Relaxed structures from a DFT study of interstitial H near the interface of amorphous SiO2 on amorphous InGaZnO4 (model 2)

They can include metastable forms and reference structures, such as a clean host or a free molecule. Learned potentials proposed many of the starting structures, and made any amorphous part.

A periodic cell (Ga20HIn20O150Si35Zn20, net moment 1 μB), relaxed in r2SCAN:
246
Lattice="11 0 0 0 11 0 0 0 26.7144" pbc="T T T"
O 6.995 1.47 0.13
In 8.415 5.824 0.108
In 10.976 9.058 0.061
Zn 9.029 1.174 0.235
O 3.496 9.027 0.171
O 7.245 3.976 0.513
Zn 10.721 3.527 0.631
H 4.178 5.66 0.832
O 6.663 6.925 0.765
O 6.809 9.509 0.933
O 9.743 10.558 0.994
Zn 5.942 0.229 1.062
Ga 2.536 10.542 1.122
Zn 2.576 7.6 1.239
O 9.741 7.794 1.279
O 3.995 6.213 1.607
Zn 2.352 2.564 1.735
O 4.232 0.059 1.782
O 9.529 2.421 1.791
O 1.399 9.207 1.821
O 1.016 4.08 2.042
O 9.076 5.327 2.093
O 1.623 0.874 2.161
In 8.521 9.242 2.284
Zn 10.73 6.552 2.358
Zn 10.552 0.743 2.465
In 7.866 3.448 2.571
In 5.789 6.747 2.675
O 3.664 3.417 2.77
O 1.571 6.841 2.869
O 6.58 1.981 3.308
In 2.792 5.192 3.296
O 7.547 7.665 3.497
Ga 4.561 10.277 3.46
O 8.933 10.845 3.544
O 6.744 5.089 3.639
Ga 1.626 8.598 3.649
O 3.543 8.75 3.639
In 0.011 3.61 3.81
O 6.362 10.199 3.758
Ga 8.526 5.966 3.86
Zn 4.79 2.414 3.958
Zn 1.898 0.828 4.287
O 0.148 1.639 4.258
O 4.425 6.293 4.334
Ga 7.342 0.694 4.438
O 9.095 4.076 4.41
O 10.143 6.701 4.382
O 3.847 0.652 4.469
O 0.914 10.024 4.623
O 1.541 4.62 5.078
Zn 6.888 8.713 5.138
Zn 10.059 0.099 5.17
Ga 5.711 5.141 5.325
Ga 3.71 7.732 5.44
O 4.497 3.683 5.493
O 1.793 7.776 5.505
O 8.618 1.373 5.652
O 5.013 9.025 5.942
O 6.623 6.735 6.107
O 8.329 9.585 6.101
O 6.168 0.971 6.227
Ga 2.749 3.602 6.161
In 0.233 6.33 6.152
O 2.357 1.782 6.295
In 9.03 3.267 6.442
O 6.991 4.218 6.419
In 4.279 0.105 6.508
Ga 1.077 9.488 6.469
O 10.969 10.973 6.94
O 3.975 6.644 6.983
O 9.516 5.32 7.105
O 2.688 9.873 7.249
Zn 7.862 0.389 7.293
Zn 6.176 2.664 7.31
Ga 7.703 5.798 7.321
Ga 0.874 1.483 7.43
O 10.901 3.04 7.43
O 10.87 8.31 7.435
Zn 5.546 7.752 7.481
Ga 9.047 8.837 7.588
O 2.817 4.107 7.911
O 8.051 2.271 8.143
O 1.071 6.085 8.189
Ga 2.98 5.958 8.355
O 8.182 7.406 8.354
O 4.415 0.625 8.584
Zn 0.067 4.474 8.745
O 8.369 10.127 8.788
Zn 3.342 2.488 8.874
O 5.403 3.053 9.024
O 5.408 8.741 9.043
O 1.663 1.419 9.095
O 7.188 5.236 9.069
Ga 0.665 7.814 9.228
In 3.532 9.722 9.169
O 2.58 7.742 9.531
Ga 8.6 2.699 9.828
O 4.178 5.762 9.798
Ga 8.712 6.169 9.807
Ga 5.653 4.642 9.926
O 0.509 9.573 10.028
Zn 9.834 10.567 10.02
O 9.959 1.502 10.174
O 9.488 4.382 10.163
O 10.325 7.068 10.228
In 7.03 8.94 10.294
In 5.26 1.328 10.448
Ga 0.692 1.984 10.526
O 1.033 3.818 10.805
O 3.668 2.63 10.854
O 7.354 2.152 11.112
Ga 3.704 7.086 11.119
O 3.499 10.603 11.059
O 7.883 7.116 11.177
O 6.101 10.613 11.325
O 8.738 9.736 11.523
Ga 2.731 3.922 11.65
In 1.573 10.116 11.739
O 5.896 4.736 11.759
Zn 10.567 4.673 11.917
O 5.307 7.862 11.861
O 0.911 1.101 12.107
O 2.984 5.69 12.226
In 9.662 7.944 12.242
O 2.712 8.271 12.267
In 7.652 0.4 12.434
Zn 6.918 3.385 12.678
O 10.784 6.3 12.849
In 6.69 6.413 12.77
In 4.411 9.647 12.752
Zn 1.47 7.05 13.16
O 0.31 9.06 13.303
O 2.581 3.427 13.424
O 6.189 1.824 13.489
O 8.079 4.739 13.53
O 10.341 3.468 13.61
O 8.168 7.584 13.832
O 2.448 10.492 13.8
O 9.001 0.744 13.853
In 0.951 2.104 13.895
O 5.602 10.463 14.211
In 3.471 5.081 14.254
O 5.285 6.219 14.415
Si 1.144 9.855 14.485
Si 9.174 4.103 14.574
Si 5.619 0.983 14.763
O 0.176 0.069 15.007
O 2.177 6.506 15.076
Si 9.533 10.996 15.148
O 4.164 1.536 15.237
O 8.957 9.514 15.335
O 8.296 3.037 15.432
Si 8.175 8.116 15.357
O 4.035 8.235 15.63
O 1.642 2.471 15.74
Si 5.307 7.232 15.715
O 9.854 5.02 15.751
O 6.613 8.137 15.817
O 1.444 8.918 15.761
O 6.605 1.151 16.057
Si 3.169 2.411 16.14
Si 2.526 7.766 16.053
O 3.88 3.985 16.157
O 9.201 0.803 16.501
Si 7.99 1.867 16.496
O 8.899 7.257 16.503
O 5.1 6.217 16.964
Si 9.396 5.843 17.073
Si 4.646 4.743 17.431
O 2.545 7.505 17.635
O 3.173 1.946 17.677
O 5.905 3.881 17.881
O 8.208 5.09 17.88
O 7.982 2.44 18.007
O 10.546 6.149 18.172
O 0.747 0.773 18.412
Si 7.398 3.849 18.513
O 3.623 4.835 18.652
Si 2.019 1.764 18.787
Si 2.562 7.913 19.2
O 1.394 3.179 19.259
O 9.861 9.765 19.265
O 2.979 9.45 19.463
Si 10.849 0.045 19.565
Si 10.845 6.539 19.723
O 1.111 7.534 19.778
O 2.886 1.076 19.975
O 3.626 7.038 20.027
O 7.387 3.902 20.125
Si 3.79 5.447 20.151
O 9.913 1.128 20.351
O 9.675 7.415 20.448
O 0.129 5.143 20.519
Si 2.549 10.6 20.533
Si 9.28 8.98 20.611
O 0.951 10.507 20.64
Si 1.259 3.981 20.66
O 5.257 5.247 20.724
O 2.658 4.719 21.038
O 7.687 9.042 20.975
Si 6.493 4.453 21.362
Si 9.38 0.585 21.793
O 0.979 2.852 21.784
O 9.809 9.973 21.843
O 7.757 0.534 21.895
O 3.183 10.474 21.987
O 5.867 3.231 22.213
Si 7.229 10.009 22.229
O 7.323 5.464 22.28
O 5.637 9.867 22.331
O 10.023 1.513 22.943
Si 4.39 10.611 23.027
Si 0.45 2.254 23.179
O 4.869 1.107 23.381
O 9.612 4.996 23.413
O 8.792 7.407 23.381
Si 8.247 5.879 23.538
Si 5.311 2.635 23.587
O 7.826 9.737 23.722
O 1.372 1.206 24.024
O 3.953 3.38 24.146
O 0.462 3.472 24.227
O 0.964 5.977 24.262
Si 8.85 8.669 24.395
O 3.875 9.937 24.396
Si 10.776 4.889 24.502
O 6.467 2.836 24.72
O 3.222 7.366 24.799
O 10.293 9.17 24.838
O 7.552 5.643 24.95
Si 2.06 6.386 25.372
Si 3.989 8.68 25.39
O 5.572 8.352 25.479
Si 1.21 1.275 25.653
Si 3.471 3.523 25.679
O 8.143 8.189 25.809
O 2.823 4.996 25.928
O 10.245 4.921 26.052
O 10.798 1.843 26.206
O 2.389 2.38 26.22
Si 6.389 2.93 26.343
O 1.547 10.819 26.265
O 4.78 3.229 26.629
O 1.29 7.143 26.569
Si 6.726 8.284 26.578

A periodic cell (Ga20HIn20O150Si35Zn20, net moment 1 μB), relaxed in r2SCAN:
246
Lattice="11 0 0 0 11 0 0 0 26.7144" pbc="T T T"
In 0.029 9.045 0.041
O 6.926 1.435 0.126
In 8.754 6.121 0.116
O 3.492 9.04 0.127
Zn 8.99 1.091 0.186
H 6.532 4.843 0.384
O 6.958 3.967 0.488
Zn 10.684 3.456 0.62
O 6.741 6.799 0.725
O 6.744 9.395 0.944
O 9.71 10.487 0.977
Zn 5.921 0.132 1.075
Ga 2.526 10.515 1.102
Zn 2.656 7.538 1.231
O 9.765 7.729 1.24
O 9.41 2.366 1.686
O 4.003 6.252 1.671
O 4.208 0.032 1.795
Zn 2.293 2.555 1.752
O 1.425 9.162 1.804
O 0.952 4.052 2.017
O 1.582 0.841 2.121
O 9.049 5.293 2.075
In 8.493 9.223 2.281
Zn 10.512 0.749 2.448
Zn 10.742 6.5 2.418
In 5.726 6.736 2.633
In 7.913 3.431 2.671
O 3.557 3.34 2.89
O 1.535 6.83 2.919
In 2.897 5.254 3.206
O 6.581 1.983 3.33
O 7.507 7.658 3.454
Ga 4.546 10.262 3.48
O 8.932 10.835 3.529
O 6.751 5.085 3.641
Ga 1.63 8.589 3.645
O 3.532 8.749 3.7
O 6.359 10.197 3.732
Ga 8.494 5.982 3.85
In 0.115 3.653 3.889
Zn 4.793 2.4 4.001
O 0.141 1.649 4.213
Zn 1.892 0.826 4.269
O 9.147 4.076 4.408
O 4.451 6.28 4.425
O 10.097 6.721 4.395
O 3.839 0.639 4.483
Ga 7.335 0.678 4.452
O 0.908 10.022 4.611
O 1.597 4.675 5.093
Zn 6.887 8.7 5.134
Zn 10.069 0.1 5.158
Ga 5.735 5.151 5.341
Ga 3.715 7.732 5.473
O 1.791 7.792 5.537
O 8.627 1.369 5.642
O 4.567 3.651 5.565
O 5.031 9.034 5.957
O 6.659 6.751 6.118
O 8.329 9.586 6.09
O 6.176 0.97 6.219
Ga 2.786 3.625 6.157
In 0.25 6.352 6.151
O 2.355 1.81 6.277
In 9.038 3.264 6.439
O 7.035 4.235 6.418
In 4.287 0.102 6.517
Ga 1.085 9.495 6.466
O 10.983 10.989 6.927
O 3.984 6.685 7.037
O 9.547 5.327 7.121
Zn 7.866 0.404 7.297
Zn 6.158 2.691 7.282
Ga 7.733 5.812 7.333
O 2.691 9.888 7.26
Ga 0.891 1.496 7.426
O 10.905 3.044 7.419
O 10.871 8.327 7.443
Zn 5.574 7.766 7.497
Ga 9.05 8.851 7.584
O 2.828 4.123 7.913
O 8.048 2.28 8.139
O 1.076 6.104 8.205
Ga 2.981 5.966 8.378
O 8.196 7.42 8.366
O 4.422 0.634 8.588
Zn 0.028 4.506 8.708
O 8.375 10.142 8.784
Zn 3.348 2.509 8.88
O 5.415 3.068 9.017
O 1.67 1.44 9.096
O 7.194 5.254 9.076
O 5.42 8.758 9.057
Ga 0.668 7.826 9.238
In 3.538 9.727 9.178
O 2.583 7.756 9.557
Ga 8.603 2.709 9.823
O 4.176 5.765 9.822
Ga 8.716 6.184 9.825
Ga 5.659 4.652 9.931
O 0.515 9.588 10.032
Zn 9.841 10.579 10.018
O 9.964 1.515 10.172
O 9.494 4.393 10.163
O 10.329 7.084 10.244
In 7.039 8.957 10.305
In 5.276 1.341 10.44
Ga 0.696 1.998 10.528
O 1.042 3.822 10.835
O 3.689 2.646 10.857
O 7.361 2.163 11.113
Ga 3.705 7.096 11.137
O 3.501 10.61 11.067
O 7.886 7.131 11.192
O 6.106 10.629 11.334
O 8.745 9.751 11.526
Ga 2.742 3.927 11.661
In 1.575 10.124 11.748
O 5.909 4.748 11.765
Zn 10.578 4.679 11.925
O 5.309 7.872 11.878
O 0.91 1.109 12.11
O 2.987 5.697 12.242
In 9.666 7.956 12.255
O 2.714 8.281 12.288
In 7.662 0.413 12.44
Zn 6.925 3.395 12.682
In 6.694 6.423 12.782
In 4.414 9.661 12.76
O 10.782 6.306 12.861
Zn 1.473 7.047 13.162
O 0.306 9.077 13.309
O 2.603 3.424 13.434
O 6.21 1.833 13.502
O 10.345 3.467 13.623
O 8.082 4.741 13.55
O 8.172 7.595 13.846
O 2.445 10.507 13.812
O 8.996 0.737 13.879
In 0.965 2.108 13.901
O 5.606 10.473 14.221
In 3.483 5.082 14.263
O 5.292 6.225 14.43
Si 1.143 9.863 14.494
Si 9.179 4.102 14.589
Si 5.632 0.992 14.772
O 0.178 0.075 15.028
O 2.176 6.501 15.072
O 4.176 1.551 15.236
Si 9.536 10.996 15.173
Si 8.174 8.12 15.374
O 8.975 9.508 15.368
O 8.308 3.042 15.462
O 4.031 8.234 15.642
O 1.655 2.482 15.749
Si 5.309 7.242 15.727
O 9.861 5.024 15.761
O 6.609 8.158 15.822
O 1.442 8.915 15.764
O 6.608 1.159 16.075
Si 3.183 2.419 16.145
Si 2.521 7.758 16.05
O 3.894 3.993 16.174
O 9.201 0.802 16.527
Si 7.993 1.871 16.522
O 8.871 7.244 16.524
O 5.115 6.227 16.979
Si 9.402 5.839 17.086
Si 4.663 4.752 17.445
O 2.53 7.471 17.629
O 3.192 1.937 17.678
O 5.922 3.895 17.9
O 8.241 5.079 17.923
O 7.98 2.436 18.039
O 10.566 6.158 18.166
O 0.751 0.78 18.392
Si 7.408 3.849 18.547
O 3.646 4.839 18.672
Si 2.028 1.762 18.777
O 1.415 3.185 19.241
Si 2.557 7.905 19.184
O 9.858 9.756 19.231
O 2.96 9.451 19.408
Si 10.84 0.043 19.529
Si 10.853 6.534 19.72
O 1.115 7.532 19.788
O 2.878 1.064 19.976
O 3.627 7.052 20.026
O 7.378 3.914 20.163
Si 3.799 5.463 20.166
O 9.895 1.121 20.311
O 9.678 7.409 20.44
O 0.135 5.134 20.511
Si 2.531 10.578 20.5
Si 1.271 3.977 20.645
Si 9.281 8.976 20.58
O 0.933 10.499 20.608
O 5.264 5.292 20.758
O 7.686 9.029 20.938
O 2.663 4.723 21.041
Si 6.46 4.436 21.397
O 0.989 2.825 21.749
Si 9.364 0.585 21.755
O 9.796 9.974 21.814
O 7.741 0.524 21.865
O 3.155 10.389 21.951
O 5.766 3.196 22.171
Si 7.223 9.993 22.189
O 5.633 9.849 22.281
O 7.259 5.367 22.422
O 9.998 1.53 22.897
Si 4.366 10.552 22.98
Si 0.445 2.23 23.139
O 4.786 1.066 23.325
O 9.622 4.95 23.404
O 8.752 7.359 23.396
Si 5.196 2.596 23.534
Si 8.259 5.819 23.608
O 7.817 9.714 23.686
O 1.321 1.143 23.985
O 3.846 3.332 24.11
O 0.508 3.45 24.186
O 0.939 6 24.23
Si 8.836 8.651 24.37
O 3.898 9.874 24.356
Si 10.809 4.859 24.472
O 6.354 2.786 24.68
O 3.204 7.325 24.779
O 10.282 9.126 24.826
O 7.702 5.601 25.088
Si 2.035 6.365 25.364
Si 3.98 8.629 25.367
O 5.552 8.242 25.466
Si 1.131 1.216 25.612
Si 3.338 3.473 25.641
O 8.127 8.206 25.804
O 2.713 4.938 25.881
O 10.329 4.884 26.04
O 10.704 1.78 26.127
O 2.266 2.336 26.19
O 1.492 10.773 26.245
Si 6.21 2.793 26.289
O 4.629 3.075 26.588
O 1.292 7.147 26.566
Si 6.695 8.181 26.569

A periodic cell (Ga20HIn20O150Si35Zn20, charge -1), relaxed in r2SCAN:
246
Lattice="11 0 0 0 11 0 0 0 26.7144" pbc="T T T"
In 8.196 5.562 0.029
O 3.508 9.062 0.111
In 10.987 9.116 0.116
Zn 9.18 1.241 0.153
O 7.301 1.404 0.172
H 5.112 1.767 0.44
Zn 10.809 3.648 0.604
O 7.139 3.818 0.643
O 6.667 6.849 0.725
Zn 5.981 0.216 0.886
O 6.762 9.437 0.911
O 9.824 10.648 1.021
Ga 2.625 10.562 1.119
Zn 2.628 7.588 1.195
O 9.766 7.97 1.416
Zn 2.486 2.618 1.656
O 3.905 6.289 1.707
O 1.501 9.237 1.823
O 4.321 10.937 1.814
O 9.738 2.543 1.909
O 1.121 4.144 1.996
O 9.044 5.359 2.044
O 1.728 0.928 2.165
In 8.447 9.305 2.286
Zn 10.651 0.756 2.44
Zn 10.644 6.619 2.383
In 7.919 3.382 2.587
In 5.694 6.626 2.585
O 1.445 6.869 2.941
O 3.58 3.357 2.998
In 2.795 5.26 3.182
O 6.635 1.994 3.434
O 7.43 7.624 3.449
Ga 4.617 10.226 3.477
O 6.739 5.043 3.644
Ga 1.649 8.609 3.627
O 8.956 10.861 3.557
In 0.022 3.561 3.668
Ga 8.46 5.977 3.803
O 3.549 8.744 3.765
O 6.413 10.16 3.806
Zn 4.842 2.389 4.028
Zn 1.979 0.842 4.237
O 0.219 1.635 4.282
O 9.154 4.073 4.396
O 4.425 6.231 4.435
O 10.017 6.736 4.444
O 3.907 0.608 4.499
Ga 7.388 0.65 4.472
O 0.948 10.019 4.626
Zn 10.135 0.112 5.138
O 1.524 4.619 5.065
Zn 6.893 8.64 5.126
Ga 5.734 5.12 5.322
Ga 3.718 7.701 5.465
O 4.586 3.619 5.639
O 1.784 7.762 5.562
O 8.664 1.327 5.689
O 5.039 8.995 6
Ga 2.762 3.609 6.114
In 0.255 6.296 6.079
O 6.643 6.712 6.143
O 8.3 9.553 6.115
O 6.195 0.943 6.266
O 2.396 1.784 6.309
In 9.053 3.242 6.395
O 7.061 4.213 6.406
In 4.314 0.056 6.513
Ga 1.097 9.459 6.461
O 10.993 10.95 6.942
O 9.563 5.294 7.143
O 3.968 6.671 7.052
Zn 6.148 2.685 7.248
Zn 7.876 0.381 7.305
Ga 7.74 5.776 7.323
O 2.692 9.873 7.273
Ga 0.902 1.464 7.407
O 10.884 2.99 7.438
Zn 5.568 7.73 7.503
O 10.87 8.307 7.456
Ga 9.058 8.822 7.574
O 2.793 4.094 7.888
O 8.045 2.271 8.14
O 1.064 6.085 8.185
Ga 2.961 5.922 8.36
O 8.208 7.39 8.366
O 4.425 0.595 8.597
Zn 10.979 4.505 8.64
Zn 3.337 2.479 8.842
O 8.378 10.109 8.796
O 5.402 3.051 8.995
O 1.663 1.409 9.095
O 7.184 5.237 9.075
O 5.412 8.697 9.086
Ga 0.655 7.795 9.216
In 3.541 9.692 9.171
O 2.567 7.734 9.568
Ga 8.602 2.693 9.811
O 4.142 5.719 9.825
Ga 8.711 6.163 9.816
Ga 5.645 4.63 9.913
O 0.494 9.551 10.041
Zn 9.844 10.566 10.012
O 9.951 1.496 10.204
O 9.49 4.375 10.16
O 10.332 7.048 10.25
In 7.056 8.948 10.279
In 5.285 1.329 10.411
Ga 0.692 1.979 10.518
O 3.688 2.614 10.836
O 1.044 3.789 10.863
O 7.353 2.148 11.106
Ga 3.684 7.067 11.128
O 3.493 10.565 11.066
O 7.878 7.117 11.182
O 6.102 10.612 11.313
O 8.739 9.732 11.528
Ga 2.751 3.893 11.652
In 1.568 10.093 11.736
O 5.902 4.725 11.752
Zn 10.579 4.665 11.908
O 5.285 7.837 11.887
O 0.914 1.081 12.101
O 2.974 5.665 12.243
In 9.662 7.935 12.241
O 2.696 8.246 12.295
In 7.651 0.395 12.425
Zn 6.923 3.377 12.673
In 6.684 6.403 12.764
In 4.403 9.628 12.753
O 10.765 6.282 12.87
Zn 1.464 7.008 13.158
O 0.289 9.058 13.295
O 2.63 3.379 13.428
O 6.194 1.82 13.495
O 8.082 4.721 13.539
O 10.351 3.452 13.623
O 8.159 7.574 13.831
O 2.438 10.477 13.806
O 8.985 0.714 13.865
In 0.969 2.086 13.883
O 5.603 10.453 14.2
In 3.481 5.049 14.256
O 5.29 6.188 14.419
Si 1.132 9.835 14.479
Si 9.181 4.087 14.582
Si 5.623 0.969 14.761
O 0.169 0.047 15.015
O 2.168 6.46 15.073
O 4.167 1.509 15.247
Si 9.528 10.972 15.157
O 8.304 3.022 15.447
Si 8.156 8.099 15.358
O 8.959 9.486 15.354
O 4.018 8.204 15.611
O 1.648 2.454 15.735
Si 5.297 7.213 15.709
O 1.426 8.877 15.742
O 9.854 5.008 15.762
O 6.589 8.139 15.801
Si 2.511 7.728 16.038
O 6.608 1.133 16.057
Si 3.172 2.389 16.146
O 3.892 3.959 16.16
O 9.198 0.781 16.509
Si 7.99 1.849 16.506
O 8.842 7.219 16.509
O 5.099 6.202 16.964
Si 9.389 5.826 17.087
Si 4.654 4.724 17.433
O 2.534 7.465 17.617
O 3.172 1.925 17.683
O 5.919 3.875 17.88
O 8.238 5.051 17.921
O 7.975 2.409 18.02
O 10.545 6.184 18.162
O 0.738 0.778 18.412
Si 7.401 3.819 18.543
O 3.621 4.809 18.644
Si 2.019 1.75 18.799
Si 2.583 7.885 19.179
O 1.407 3.174 19.256
O 9.829 9.793 19.273
O 2.991 9.428 19.407
Si 10.847 0.046 19.57
Si 10.846 6.545 19.722
O 1.148 7.492 19.787
O 2.877 1.041 19.984
O 3.679 7.026 19.983
Si 3.785 5.431 20.142
O 7.368 3.855 20.15
O 9.967 1.142 20.396
O 0.087 5.126 20.49
O 9.698 7.442 20.45
Si 2.551 10.547 20.51
Si 1.239 3.988 20.648
Si 9.29 9.003 20.636
O 0.956 10.439 20.594
O 5.224 5.155 20.733
O 2.613 4.769 21.018
O 7.704 9.075 21.001
Si 6.51 4.465 21.396
Si 9.445 0.598 21.846
O 0.989 2.861 21.771
O 7.824 0.564 21.943
O 9.848 9.979 21.866
O 3.164 10.344 21.96
O 7.34 5.607 22.148
O 5.658 9.982 22.294
Si 7.251 10.051 22.254
O 6.006 3.316 22.394
O 10.104 1.517 22.994
Si 4.37 10.669 22.974
O 4.663 1.231 23.153
Si 0.502 2.325 23.208
O 9.535 4.96 23.367
O 8.839 7.41 23.408
Si 8.212 5.907 23.48
Si 5.226 2.66 23.643
O 7.814 9.718 23.738
O 1.475 1.336 24.054
O 3.896 3.503 24.102
O 0.495 3.601 24.18
O 0.754 6.186 24.221
Si 8.855 8.672 24.433
O 3.985 10.032 24.396
Si 10.705 4.966 24.461
O 3.094 7.524 24.677
O 7.435 5.596 24.831
O 6.24 2.539 24.89
O 10.266 9.242 24.89
Si 1.922 6.566 25.282
Si 3.993 8.721 25.338
O 5.549 8.271 25.446
Si 3.473 3.809 25.643
Si 1.347 1.407 25.687
O 2.581 5.146 25.764
O 8.139 8.135 25.808
O 10.148 4.944 26.007
O 10.918 1.967 26.216
O 2.499 2.538 26.247
O 1.658 10.946 26.279
Si 6.156 2.733 26.537
O 4.787 3.838 26.543
O 1.234 7.3 26.545
Si 6.709 8.209 26.553

A periodic cell (Ga20HIn20O150Si35Zn20, charge -1), relaxed in r2SCAN:
246
Lattice="11 0 0 0 11 0 0 0 26.7144" pbc="T T T"
In 8.315 5.74 0.049
O 1.305 6.997 0.007
In 0.017 9.048 0.056
O 3.49 9.048 0.148
O 6.942 1.389 0.171
Zn 8.939 1.088 0.271
O 7.219 3.916 0.514
Zn 10.607 3.42 0.578
O 6.725 6.937 0.727
O 6.977 9.554 0.8
O 9.79 10.535 0.987
Zn 5.88 0.089 1.052
Ga 2.518 10.519 1.129
O 9.821 7.775 1.241
Zn 2.723 7.575 1.316
Zn 2.243 2.599 1.706
O 3.947 6.18 1.71
Zn 10.968 6.279 1.749
O 4.189 0.05 1.804
O 9.442 2.373 1.765
O 1.449 9.137 1.817
O 0.878 4.134 1.922
O 9.106 5.343 2.032
O 1.563 0.861 2.111
In 8.601 9.217 2.262
Zn 10.521 0.766 2.481
H 5.179 8.649 2.466
In 7.891 3.533 2.618
In 5.689 6.904 2.606
O 3.35 3.299 3.044
O 1.403 6.761 2.964
In 2.899 5.298 3.284
O 6.577 2.11 3.369
Ga 4.569 10.081 3.42
O 7.614 7.747 3.455
O 8.94 10.878 3.506
O 6.798 5.226 3.599
Ga 1.432 8.502 3.678
In 0.127 3.647 3.82
Ga 8.614 6.12 3.753
O 6.374 10.293 3.795
O 3.269 8.845 3.923
Zn 4.742 2.35 3.967
Zn 1.917 0.747 4.19
O 0.212 1.668 4.268
O 3.846 0.564 4.418
Ga 7.348 0.756 4.397
O 9.205 4.12 4.386
O 4.427 6.333 4.46
O 9.998 6.865 4.648
O 0.758 9.981 4.614
O 1.566 4.654 5.106
Zn 6.926 8.753 5.079
Zn 10.051 0.092 5.159
Ga 5.78 5.197 5.255
O 4.595 3.688 5.526
Ga 3.641 7.788 5.502
O 8.623 1.392 5.623
O 1.688 7.755 5.62
O 5.051 9.05 5.944
Ga 2.814 3.622 6.111
O 6.648 6.775 6.132
O 8.319 9.642 6.125
O 6.149 1.025 6.237
In 0.206 6.319 6.192
O 2.439 1.802 6.325
In 9.043 3.283 6.393
O 7.054 4.26 6.372
In 4.279 0.101 6.45
Ga 1.04 9.47 6.464
O 10.98 10.993 6.944
O 3.926 6.776 7.076
Zn 6.134 2.742 7.221
O 9.526 5.294 7.245
O 2.676 9.875 7.219
Zn 7.825 0.42 7.261
Ga 7.713 5.82 7.318
Ga 0.909 1.497 7.383
O 10.908 3.036 7.394
Zn 5.574 7.796 7.457
O 10.839 8.349 7.524
Ga 9.029 8.866 7.592
O 2.845 4.129 7.871
O 8.044 2.297 8.113
O 1.052 6.086 8.238
Ga 2.953 5.955 8.358
O 8.174 7.437 8.383
O 4.403 0.612 8.563
Zn 10.971 4.492 8.688
Zn 3.33 2.493 8.824
O 8.335 10.158 8.799
O 5.402 3.066 8.981
O 1.649 1.438 9.082
O 7.155 5.264 9.065
O 5.394 8.723 9.064
In 3.526 9.713 9.128
Ga 0.636 7.818 9.251
O 2.547 7.775 9.583
Ga 8.577 2.704 9.796
O 4.122 5.741 9.825
Ga 8.692 6.171 9.806
Ga 5.622 4.647 9.905
Zn 9.814 10.586 10.007
O 0.457 9.568 10.074
O 9.932 1.516 10.192
O 9.457 4.381 10.178
O 10.313 7.045 10.265
In 7.038 8.949 10.261
In 5.262 1.33 10.383
Ga 0.674 1.994 10.505
O 3.681 2.641 10.82
O 1.024 3.812 10.835
O 3.48 10.586 11.034
O 7.329 2.151 11.086
Ga 3.669 7.096 11.12
O 7.865 7.122 11.18
O 6.083 10.619 11.304
O 8.718 9.735 11.523
Ga 2.735 3.919 11.63
O 5.878 4.736 11.746
In 1.566 10.116 11.734
Zn 10.561 4.686 11.904
O 5.28 7.85 11.867
O 0.9 1.101 12.086
O 2.949 5.692 12.229
In 9.649 7.944 12.236
O 2.699 8.275 12.305
In 7.64 0.405 12.403
Zn 6.899 3.383 12.651
In 4.409 9.652 12.714
In 6.67 6.412 12.754
O 10.757 6.295 12.879
Zn 1.445 7.048 13.159
O 0.291 9.061 13.305
O 2.611 3.408 13.409
O 6.192 1.82 13.481
O 8.061 4.719 13.533
O 10.333 3.451 13.603
O 8.152 7.566 13.833
O 2.425 10.516 13.795
O 8.962 0.699 13.859
In 0.962 2.1 13.866
In 3.462 5.084 14.233
O 5.576 10.457 14.195
O 5.278 6.213 14.415
Si 1.132 9.858 14.477
Si 9.164 4.08 14.565
Si 5.609 0.975 14.743
O 0.16 0.065 15.007
O 2.164 6.495 15.074
Si 9.521 10.962 15.146
O 4.159 1.542 15.217
O 8.296 3.01 15.431
Si 8.162 8.089 15.359
O 8.981 9.467 15.354
O 4.024 8.23 15.625
O 1.635 2.477 15.719
O 9.843 4.994 15.749
Si 5.297 7.232 15.708
O 6.597 8.147 15.809
O 1.44 8.917 15.752
O 6.588 1.128 16.044
Si 2.515 7.758 16.041
Si 3.163 2.418 16.114
O 3.873 3.991 16.14
O 9.18 0.762 16.501
Si 7.977 1.833 16.483
O 8.842 7.206 16.514
O 5.096 6.22 16.963
Si 9.393 5.808 17.076
Si 4.651 4.738 17.412
O 2.534 7.485 17.622
O 3.172 1.953 17.651
O 5.919 3.876 17.83
O 8.248 5.036 17.926
O 7.963 2.391 17.998
O 10.563 6.148 18.146
O 0.757 0.768 18.391
Si 7.391 3.801 18.508
O 3.642 4.807 18.647
Si 2.028 1.758 18.767
Si 2.575 7.891 19.185
O 9.884 9.754 19.238
O 1.4 3.164 19.256
O 2.989 9.431 19.434
Si 10.864 0.037 19.547
Si 10.856 6.521 19.703
O 1.135 7.5 19.781
O 2.908 1.06 19.94
O 3.655 7.021 19.998
O 7.332 3.806 20.115
Si 3.796 5.428 20.144
O 9.926 1.118 20.332
O 9.689 7.406 20.415
O 0.116 5.119 20.495
Si 2.572 10.587 20.504
Si 9.299 8.972 20.585
O 0.974 10.502 20.615
Si 1.253 3.967 20.656
O 5.248 5.206 20.741
O 7.708 9.032 20.944
O 2.644 4.725 21.023
Si 6.486 4.4 21.366
Si 9.392 0.575 21.776
O 0.986 2.844 21.786
O 9.834 9.965 21.811
O 7.77 0.512 21.875
O 3.224 10.457 21.944
O 7.38 5.427 22.196
Si 7.256 9.981 22.216
O 5.865 3.211 22.263
O 5.668 9.818 22.325
O 10.025 1.511 22.922
Si 4.41 10.554 23.015
Si 0.453 2.246 23.186
O 8.822 7.376 23.306
O 4.898 1.044 23.384
O 9.652 4.977 23.38
Si 8.275 5.848 23.475
Si 5.311 2.578 23.627
O 7.886 9.708 23.691
O 1.36 1.181 24.02
O 3.941 3.288 24.186
O 0.475 3.463 24.232
O 0.953 5.987 24.34
O 3.85 9.841 24.338
Si 8.906 8.618 24.35
Si 10.779 4.879 24.51
O 6.454 2.772 24.765
O 10.349 9.106 24.807
O 7.537 5.585 24.853
O 3.216 7.299 24.892
Si 3.999 8.637 25.401
Si 2.072 6.302 25.473
O 5.594 8.366 25.473
Si 1.167 1.22 25.652
Si 3.455 3.441 25.722
O 8.181 8.1 25.726
O 2.769 4.881 25.925
O 10.195 4.89 26.042
O 10.734 1.773 26.157
O 2.344 2.311 26.246
O 1.517 10.764 26.251
Si 6.352 2.845 26.393
Si 6.792 8.276 26.532
O 4.741 3.094 26.678
